Relaxed structures: Fd-3m Mg2GeO4(110) on Fd-3m CoCr2O4(110)

1 cell of Mg2GeO4(110) on 1 of CoCr2O4(110), with [1-10] along [1-10]; the film is strained by +1.0% and +1.0% in the plane and −0.3% along its normal. The learned potential PET-MAD placed the film on the substrate, for up to three pairs of terminations. DFT then relaxed up to 6 Å on each side of the interface, with the rest of the substrate held and the rest of the film rigid, and the same atoms of each slab alone.

The interface (14 Co, 28 Cr, 14 Ge, 28 Mg and 112 O atoms), relaxed in r2SCAN+rVV10:
196
Lattice="5.8707 0 0 0 8.3025 0 0 0 56" pbc="T T F"
O 2.947 0.71 7.453
O 2.936 5.435 7.838
Cr 2.939 7.324 7.879
Co 2.937 2.014 8.855
O 1.422 3.236 9.167
O 4.452 3.236 9.169
Cr 1.599 5.065 9.242
Cr 4.272 5.063 9.246
O 1.546 7.075 9.209
O 4.326 7.072 9.214
Co 0 8.095 9.465
Cr 0.003 3.056 10.432
O 0.002 5.113 10.354
O 2.934 5.313 10.615
O 2.935 0.911 10.732
O 0 1.134 10.748
Cr 2.935 7.27 10.698
Cr 1.482 1.072 12.089
Cr 4.389 1.073 12.088
O 1.306 3.016 12.069
O 4.564 3.016 12.07
Co 2.935 4.059 12.138
Co 0 6.178 12.063
O 1.574 7.364 12.103
O 4.295 7.364 12.104
O 2.935 0.947 13.423
O 0 1.129 13.423
Cr 0 3.113 13.551
Cr 2.935 7.265 13.551
O 0 5.098 13.68
O 2.935 5.28 13.68
Co 0 0 15.019
Co 2.935 2.076 15.019
O 1.339 3.204 15.019
O 4.532 3.204 15.019
Cr 1.468 5.189 15.019
Cr 4.403 5.189 15.019
O 1.596 7.174 15.019
O 4.275 7.174 15.019
O 0 5.098 16.358
O 2.935 5.28 16.358
Cr 0 3.113 16.487
Cr 2.935 7.265 16.487
O 2.935 0.947 16.615
O 0 1.129 16.615
Cr 1.468 1.038 17.954
Cr 4.403 1.038 17.954
O 1.339 3.023 17.954
O 4.532 3.023 17.954
Co 2.935 4.151 17.954
Co 0 6.227 17.954
O 1.596 7.356 17.954
O 4.275 7.356 17.954
O 2.935 0.947 19.294
O 0 1.129 19.294
Cr 0 3.113 19.422
Cr 2.935 7.265 19.422
O 0 5.098 19.551
O 2.935 5.28 19.551
Co 0 0 20.89
Co 2.935 2.076 20.89
O 1.339 3.204 20.89
O 4.532 3.204 20.89
Cr 1.468 5.189 20.89
Cr 4.403 5.189 20.89
O 1.596 7.174 20.89
O 4.275 7.174 20.89
O 0 5.098 22.229
O 2.935 5.28 22.229
Cr 0 3.113 22.358
Cr 2.935 7.265 22.358
O 2.935 0.947 22.486
O 0 1.129 22.486
Cr 1.469 1.041 23.816
Cr 4.401 1.041 23.816
O 1.338 3.026 23.813
O 4.532 3.026 23.812
Co 2.935 4.158 23.845
Co 0 6.222 23.83
O 1.599 7.353 23.827
O 4.271 7.352 23.827
O 2.935 0.927 25.138
O 0 1.144 25.14
Cr 0 3.132 25.295
Cr 2.935 7.255 25.296
O 5.87 5.127 25.476
O 2.934 5.279 25.477
Co 2.935 2.14 26.667
O 1.35 3.226 26.702
O 4.519 3.226 26.702
Co 5.87 8.243 26.656
Cr 1.458 5.174 26.8
Cr 4.41 5.174 26.8
O 1.623 7.182 26.777
O 4.246 7.182 26.777
Mg 5.87 2.882 28.205
O 5.87 5.037 28.225
O 2.935 5.388 28.233
Cr 2.934 7.413 28.226
O 5.87 0.917 28.331
O 2.934 1.069 28.324
O 1.476 3.087 29.719
O 4.392 3.087 29.719
Mg 1.46 5.148 29.71
Mg 4.409 5.148 29.71
O 1.489 7.237 29.7
O 4.38 7.237 29.7
Ge 2.934 2.073 29.777
Ge 5.87 8.249 29.758
O 2.934 0.992 31.196
O 5.87 0.995 31.196
Mg 5.87 3.09 31.155
O 2.934 5.146 31.176
O 5.87 5.181 31.172
Mg 2.934 7.211 31.177
Mg 1.467 1.004 32.631
Mg 4.401 1.004 32.631
O 1.47 3.087 32.622
O 4.399 3.087 32.621
Ge 2.935 4.111 32.627
Ge 5.869 6.198 32.633
O 1.461 7.222 32.622
O 4.406 7.222 32.622
O 2.934 1.02 34.063
O 5.87 0.985 34.064
Mg -0.001 3.078 34.077
O 2.935 5.136 34.089
O 5.869 5.17 34.088
Mg 2.933 7.229 34.076
Ge 2.934 2.045 35.525
O 1.46 3.058 35.527
O 4.408 3.058 35.525
Mg 1.467 5.153 35.525
Mg 4.402 5.154 35.526
O 1.473 7.248 35.526
O 4.395 7.25 35.524
Ge 0 8.262 35.526
O 0 0.985 36.987
O 2.933 1.019 36.986
Mg 5.868 3.078 36.974
O 2.935 5.136 36.962
O 5.869 5.171 36.962
Mg 2.935 7.229 36.975
Mg 1.466 1.003 38.424
Mg 4.402 1.002 38.423
O 1.46 3.099 38.422
O 4.408 3.097 38.424
Ge 2.935 4.11 38.424
Ge 5.869 6.196 38.423
O 1.473 7.21 38.423
O 4.395 7.209 38.425
O 2.934 1.02 39.86
O 5.87 0.985 39.861
Mg -0.001 3.078 39.873
O 2.935 5.136 39.885
O 5.869 5.17 39.884
Mg 2.933 7.229 39.872
Ge 2.934 2.045 41.321
O 1.46 3.058 41.323
O 4.408 3.058 41.321
Mg 1.467 5.153 41.321
Mg 4.402 5.154 41.322
O 1.473 7.248 41.322
O 4.395 7.25 41.32
Ge 0 8.262 41.322
O 0 0.985 42.783
O 2.933 1.019 42.782
Mg 5.868 3.078 42.77
O 2.935 5.136 42.759
O 5.869 5.171 42.758
Mg 2.935 7.229 42.771
Mg 4.438 0.95 44.203
Mg 1.431 0.95 44.204
Ge 2.933 4.163 44.235
Ge 5.869 6.213 44.215
O 1.478 7.205 44.209
O 4.39 7.206 44.209
O 1.507 3.078 44.262
O 4.359 3.077 44.263
O 2.934 0.954 45.599
O 5.868 5.124 45.604
O 5.869 1.051 45.657
Mg 5.868 3.098 45.663
O 2.934 5.103 45.772
Mg 2.934 7.217 45.812
Ge 2.938 2.267 46.685
O 1.421 7.228 47.076
O 4.444 7.23 47.079
O 1.519 3.078 47.158
O 4.353 3.081 47.16
Mg 1.323 5.275 47.153
Mg 4.548 5.278 47.158
Ge 5.869 8.258 47.18
O 5.87 0.99 48.546
Mg 0.002 2.864 48.521
O 0.002 4.753 48.455

The strained slab of Fd-3m Mg2GeO4(110) alone (14 Ge, 28 Mg and 56 O atoms), relaxed in r2SCAN+rVV10:
98
Lattice="5.8707 0 0 0 8.3025 0 0 0 33.6" pbc="T T F"
O 5.87 0.986 6.673
Mg 0 2.867 6.671
O 0 4.76 6.769
Ge 5.87 8.258 8.042
O 1.519 3.07 8.061
O 4.351 3.07 8.061
Mg 1.323 5.278 8.06
Mg 4.547 5.278 8.059
O 1.423 7.229 8.144
O 4.446 7.229 8.144
Ge 2.935 2.256 8.529
Mg 2.935 7.216 9.413
Mg 5.87 3.092 9.545
O 2.935 5.103 9.456
O 2.935 0.952 9.628
O 5.87 1.044 9.569
O 5.87 5.124 9.615
Mg 1.432 0.95 11.018
Mg 4.437 0.95 11.019
O 1.503 3.078 10.964
O 4.366 3.077 10.964
Ge 2.935 4.157 10.988
Ge 5.869 6.21 11.009
O 1.476 7.202 11.013
O 4.391 7.202 11.013
O -0.001 0.982 12.44
O 2.934 1.016 12.44
Mg 0 3.074 12.453
O 2.936 5.133 12.465
O 5.869 5.167 12.464
Mg 2.933 7.226 12.452
Ge 2.934 2.041 13.901
O 1.46 3.054 13.903
O 4.408 3.055 13.901
Mg 1.467 5.149 13.901
Mg 4.402 5.151 13.902
O 1.473 7.244 13.902
O 4.396 7.247 13.9
Ge 0 8.258 13.902
Mg 5.869 3.074 15.35
O 2.935 5.133 15.338
O 5.87 5.167 15.337
O 0 0.981 15.363
O 2.933 1.016 15.362
Mg 2.935 7.225 15.351
Mg 1.467 1 16.8
Mg 4.402 0.998 16.799
O 1.46 3.095 16.798
O 4.409 3.093 16.8
Ge 2.935 4.107 16.8
Ge 5.87 6.192 16.799
O 1.473 7.206 16.799
O 4.396 7.205 16.801
O -0.001 0.982 18.237
O 2.934 1.016 18.236
Mg 0 3.074 18.249
Mg 2.933 7.226 18.248
O 2.936 5.133 18.261
O 5.869 5.167 18.26
Ge 2.934 2.041 19.697
O 1.46 3.054 19.699
O 4.408 3.055 19.697
Mg 1.467 5.149 19.697
Mg 4.402 5.151 19.698
O 1.473 7.244 19.698
O 4.396 7.247 19.696
Ge 0 8.258 19.698
Mg 5.869 3.074 21.146
O 2.935 5.133 21.135
O 5.87 5.167 21.134
Mg 2.935 7.225 21.147
O 0 0.981 21.159
O 2.933 1.016 21.159
Mg 1.431 0.947 22.58
Mg 4.438 0.946 22.579
O 1.507 3.074 22.638
O 4.359 3.073 22.639
Ge 2.933 4.159 22.611
Ge 5.869 6.209 22.591
O 1.478 7.202 22.585
O 4.39 7.202 22.585
O 2.934 0.951 23.975
O 5.87 1.047 24.033
Mg 5.869 3.095 24.039
O 5.868 5.12 23.98
O 2.934 5.099 24.148
Mg 2.934 7.213 24.188
Ge 2.938 2.263 25.061
O 1.519 3.075 25.535
O 4.354 3.077 25.536
Mg 1.323 5.272 25.529
Mg 4.549 5.274 25.535
O 1.421 7.224 25.452
O 4.445 7.226 25.455
Ge 5.869 8.255 25.556
O 0.002 4.75 26.831
O 5.87 0.986 26.922
Mg 0.002 2.86 26.897
